Relaxed structures from a DFT study of an interstitial N2 molecule in amorphous Ga-Zn oxide (Ga:Zn = 5:1)

They can include metastable forms and reference structures, such as a clean host or a free molecule. Learned potentials proposed many of the starting structures, and made any amorphous part.

A periodic cell (Ga60N2O102Zn12), relaxed in r2SCAN:
176
Lattice="12.78 0 0 0 12.78 0 0 0 12.78" pbc="T T T"
O 12.088 0.087 0.001
Zn 9.422 3.858 0.183
O 12.104 5.338 0.237
Ga 0.977 6.119 0.331
Ga 10.011 8.679 0.283
O 1.782 4.472 0.546
O 6.778 5.214 0.458
Ga 7.239 9.22 0.582
O 4.959 2.128 0.726
O 10.812 10.376 0.651
O 8.207 2.378 0.808
O 8.407 7.785 0.8
O 10.941 2.68 0.91
O 0.757 9.529 0.913
O 2.224 12.708 0.887
Ga 0.028 3.449 0.953
N 3.912 10.592 1.093
Zn 4.862 4.249 1.293
Ga 8.032 12.322 1.343
N 4.951 10.763 1.39
Ga 0.507 0.186 1.47
O 9.561 5.257 1.542
Ga 7.982 6.143 1.463
Ga 6.568 2.16 1.626
Ga 4.572 7.471 1.58
Zn 3.831 0.78 1.65
O 11.036 8.195 1.823
O 7.845 10.552 1.799
O 6.13 8.349 2.005
O 1.186 6.747 2.052
O 9.52 0.223 2.191
O 0.702 1.93 2.233
Ga 9.645 2.103 2.236
O 6.748 0.473 2.305
O 4.326 5.845 2.263
Zn 10.866 6.374 2.319
Ga 1.456 8.57 2.27
Ga 11.702 9.967 2.297
O 3.29 8.602 2.362
O 12.577 4.374 2.691
O 12.363 11.885 2.65
O 5.979 3.462 2.777
O 4.407 12.272 3.115
O 3.647 2.041 3.219
O 7.28 6.182 3.181
Ga 1.304 5.379 3.296
O 8.659 3.264 3.415
O 0.284 9.218 3.507
Ga 8.534 10.408 3.49
O 10.338 10.614 3.533
Ga 10.819 12.499 3.567
O 10.94 1.699 3.65
Ga 1.931 1.932 3.705
Ga 6.714 7.908 3.789
Ga 12.168 2.999 3.922
Ga 7.074 4.49 3.894
O 2.694 4.419 3.98
Ga 5.977 12.757 3.982
O 8.403 8.685 4.098
Ga 3.768 8.928 4.144
Zn 4.171 5.751 4.212
O 10.656 6.594 4.293
O 7.457 11.634 4.441
Ga 4.78 2.791 4.473
O 5.49 9.316 4.519
Ga 3.285 12.015 4.524
O 1.753 0.272 4.587
O 2.662 10.287 4.697
O 6.299 1.656 4.81
O 3.174 7.319 4.751
O 0.891 2.786 4.95
O 5.438 4.478 5.007
O 0.737 5.681 5.04
Ga 9.37 3.532 5.071
Ga 9.823 8.015 5.113
Ga 0.901 9.787 5.135
O 11.138 3.919 5.256
Ga 11.75 5.648 5.391
O 10.386 12.451 5.439
O 8.094 4.784 5.512
O 6.276 7.226 5.513
O 4.598 12.59 5.663
Ga 1.99 4.219 5.784
O 0.095 11.197 5.902
O 3.599 2.635 6.047
O 11.207 8.902 5.967
Ga 0.805 0.063 6.234
O 8.999 2.146 6.199
O 1.123 8.328 6.275
Ga 7.595 11.387 6.252
Ga 5.635 8.823 6.426
Ga 7.202 1.651 6.455
Ga 7.442 6.194 6.502
Zn 10.941 10.822 6.451
Ga 10.41 1.018 6.643
Ga 2.65 7.192 6.594
O 8.909 7.369 6.632
O 8.957 10.252 6.615
O 3.195 5.418 6.692
Ga 3.896 1.004 6.902
O 12.29 1.299 6.888
O 6.104 10.553 6.943
Zn 4.929 4.397 7.022
O 11.756 6.248 7.132
Ga 12.327 8.013 7.141
O 3.953 8.467 7.11
O 7.235 0.039 7.309
O 2.254 0.121 7.36
O 6.157 2.738 7.403
O 1.171 4.052 7.473
Ga 8.478 8.849 7.707
O 6.287 5.68 7.854
O 6.74 8.343 8.013
Ga 0.002 2.691 8.052
O 11.725 11.364 8.322
O 9.871 0.873 8.393
Ga 5.774 11.68 8.417
O 4.543 0.345 8.52
O 11.165 3.543 8.485
Ga 11.147 5.364 8.622
O 2.042 7.453 8.635
Ga 3.259 9.056 8.748
O 1.836 10.322 8.654
Ga 2.547 3.8 8.823
O 4.375 3.779 8.932
O 12.14 8.553 8.86
Ga 5.916 7.062 9.024
Ga 2.886 11.982 8.952
O 1.44 2.313 9.149
O 9.624 6.312 9.11
Ga 6.143 3.021 9.201
Ga 0.1 10.231 9.173
O 4.286 10.662 9.155
Zn 9.576 2.597 9.325
O 9.197 9.338 9.286
O 7.953 3.734 9.367
Ga 11.019 12.659 9.391
O 4.507 7.958 9.825
Zn 10.5 8.072 9.827
O 7.038 11.405 9.883
O 12.242 5.884 10.04
Ga 1.247 6.513 9.959
Ga 8.376 5.347 10.098
O 12.151 1.021 10.24
O 2.131 4.923 10.277
O 6.789 6.302 10.514
Ga 8.654 10.614 10.501
O 1.964 12.533 10.465
O 6.309 1.988 10.682
Ga 1.249 1.458 10.78
O 10.188 11.692 10.763
O 12.741 10.261 11.059
O 9.726 2.043 11.203
O 2.858 2.266 11.422
O 9.605 4.981 11.429
Ga 4.494 8.88 11.429
O 2.872 9.749 11.51
Ga 6.165 11.627 11.526
Zn 4.657 1.619 11.594
Ga 11.143 5.955 11.61
Zn 7.922 1.559 11.652
O 1.277 7.308 11.713
O 10.846 7.755 11.678
Ga 2.753 4.022 11.805
O 4.623 12.459 11.796
Ga 11.378 1.657 11.937
Ga 5.69 5.886 11.959
Ga 1.181 9.189 11.981
O 5.971 9.805 12.038
Zn 2.825 11.779 12.038
O 0.223 2.577 12.066
O 4.45 4.576 12.135
O 8.614 9.689 12.055
Ga 11.487 11.29 12.054
O 7.592 12.508 12.362
O 4.675 7.383 12.519

A periodic cell (Ga60N2O102Zn12), relaxed in HSE06:
176
Lattice="12.78 0 0 0 12.78 0 0 0 12.78" pbc="T T T"
O 12.075 0.081 0.011
Zn 9.432 3.876 0.207
O 12.106 5.325 0.213
Ga 0.966 6.116 0.328
Ga 10.01 8.683 0.277
O 1.773 4.473 0.53
O 6.769 5.234 0.459
Ga 7.24 9.229 0.588
O 10.826 10.367 0.635
O 4.968 2.133 0.732
O 8.206 2.384 0.809
O 8.403 7.797 0.804
O 10.936 2.682 0.908
Ga 0.026 3.447 0.944
O 0.759 9.513 0.909
O 2.219 12.712 0.888
N 3.924 10.601 1.124
Zn 4.875 4.258 1.295
Ga 8.031 12.327 1.346
N 4.962 10.753 1.41
Ga 0.506 0.188 1.468
Ga 7.964 6.16 1.464
Ga 6.573 2.16 1.633
O 9.545 5.283 1.55
Ga 4.576 7.473 1.581
Zn 3.824 0.795 1.654
O 11.028 8.21 1.821
O 7.843 10.559 1.802
O 1.183 6.741 2.046
O 6.133 8.346 2.013
O 9.515 0.227 2.193
O 0.704 1.924 2.238
Ga 9.644 2.101 2.235
O 6.754 0.477 2.311
O 4.334 5.852 2.264
Ga 1.451 8.561 2.266
Ga 11.699 9.974 2.292
Zn 10.815 6.413 2.352
O 3.284 8.592 2.361
O 12.36 11.887 2.645
O 12.581 4.359 2.676
O 5.988 3.461 2.778
O 4.408 12.289 3.116
O 3.64 2.051 3.23
O 7.274 6.186 3.183
Ga 1.285 5.371 3.285
O 8.66 3.263 3.409
O 0.29 9.227 3.499
Ga 8.534 10.409 3.489
O 10.332 10.625 3.518
O 10.942 1.699 3.64
Ga 10.819 12.502 3.559
Ga 1.927 1.934 3.712
Ga 6.717 7.913 3.795
Ga 12.165 2.998 3.911
Ga 7.067 4.495 3.893
O 2.675 4.426 3.976
Ga 5.978 12.754 3.982
O 8.403 8.692 4.108
Ga 3.765 8.928 4.137
Zn 4.156 5.742 4.209
O 10.643 6.607 4.316
O 7.451 11.625 4.443
Ga 4.782 2.78 4.486
O 5.483 9.306 4.524
Ga 3.285 12.016 4.514
O 1.76 0.278 4.6
O 2.662 10.288 4.681
O 6.295 1.644 4.818
O 3.182 7.327 4.755
O 0.885 2.798 4.942
O 5.433 4.471 5.001
O 0.716 5.677 5.024
Ga 9.359 3.528 5.065
Ga 9.808 8.021 5.139
Ga 0.909 9.784 5.128
O 11.125 3.924 5.232
Ga 11.736 5.645 5.392
O 10.408 12.452 5.435
O 8.09 4.785 5.504
O 6.285 7.233 5.515
O 4.596 12.574 5.655
Ga 1.973 4.241 5.773
O 0.112 11.188 5.91
O 11.199 8.9 5.976
O 3.618 2.616 6.053
Ga 0.81 0.054 6.24
O 9.004 2.136 6.186
O 1.121 8.323 6.27
Ga 7.589 11.379 6.252
Ga 5.628 8.819 6.427
Ga 7.207 1.643 6.457
Ga 7.433 6.189 6.502
Zn 10.947 10.822 6.453
Ga 10.419 1.017 6.634
Ga 2.655 7.2 6.589
O 8.895 7.367 6.648
O 8.949 10.246 6.62
O 3.186 5.426 6.673
Ga 3.895 0.981 6.894
O 12.298 1.301 6.879
Zn 4.92 4.387 7.019
O 6.11 10.543 6.953
O 11.755 6.248 7.128
Ga 12.327 8.012 7.136
O 3.951 8.469 7.115
O 7.242 0.031 7.302
O 2.256 0.115 7.364
O 6.189 2.747 7.406
O 1.19 4.039 7.466
Ga 8.462 8.852 7.713
O 6.275 5.687 7.849
Ga 0.007 2.696 8.032
O 6.731 8.337 8.013
O 11.731 11.366 8.325
O 9.892 0.88 8.383
Ga 5.773 11.665 8.424
O 4.548 0.325 8.504
O 11.18 3.55 8.48
Ga 11.159 5.367 8.622
O 2.045 7.457 8.643
O 1.839 10.318 8.669
Ga 2.548 3.783 8.829
O 12.134 8.562 8.848
Ga 3.26 9.052 8.751
O 4.372 3.759 8.917
Ga 5.916 7.061 9.026
Ga 2.889 11.976 8.951
O 9.637 6.3 9.122
O 1.418 2.321 9.153
Ga 6.154 3.024 9.197
Ga 0.102 10.23 9.173
O 4.282 10.655 9.158
Zn 9.591 2.6 9.326
O 9.179 9.327 9.293
O 7.962 3.737 9.371
Ga 11.02 12.658 9.389
O 4.514 7.963 9.831
Zn 10.5 8.072 9.821
O 7.036 11.4 9.892
O 12.249 5.892 10.036
Ga 1.257 6.511 9.964
Ga 8.381 5.343 10.104
O 12.156 0.991 10.26
O 2.139 4.922 10.27
O 6.786 6.288 10.508
Ga 8.653 10.609 10.503
O 1.981 12.544 10.46
O 6.313 2.004 10.682
Ga 1.25 1.457 10.777
O 10.193 11.676 10.751
O 12.751 10.259 11.057
O 9.735 2.023 11.194
O 2.862 2.278 11.402
O 9.606 4.977 11.434
Ga 4.499 8.885 11.432
O 2.88 9.749 11.535
Ga 6.17 11.63 11.535
Zn 4.663 1.625 11.6
Ga 11.141 5.954 11.6
Zn 7.926 1.564 11.657
O 1.276 7.306 11.714
O 10.828 7.746 11.675
Ga 2.756 4.026 11.802
O 4.635 12.464 11.804
Ga 11.378 1.645 11.94
Ga 5.685 5.893 11.956
Ga 1.188 9.187 11.98
O 5.97 9.812 12.049
Ga 11.493 11.29 12.044
Zn 2.833 11.793 12.035
O 0.224 2.554 12.076
O 4.445 4.591 12.138
O 8.61 9.696 12.061
O 7.59 12.512 12.369
O 4.687 7.392 12.522
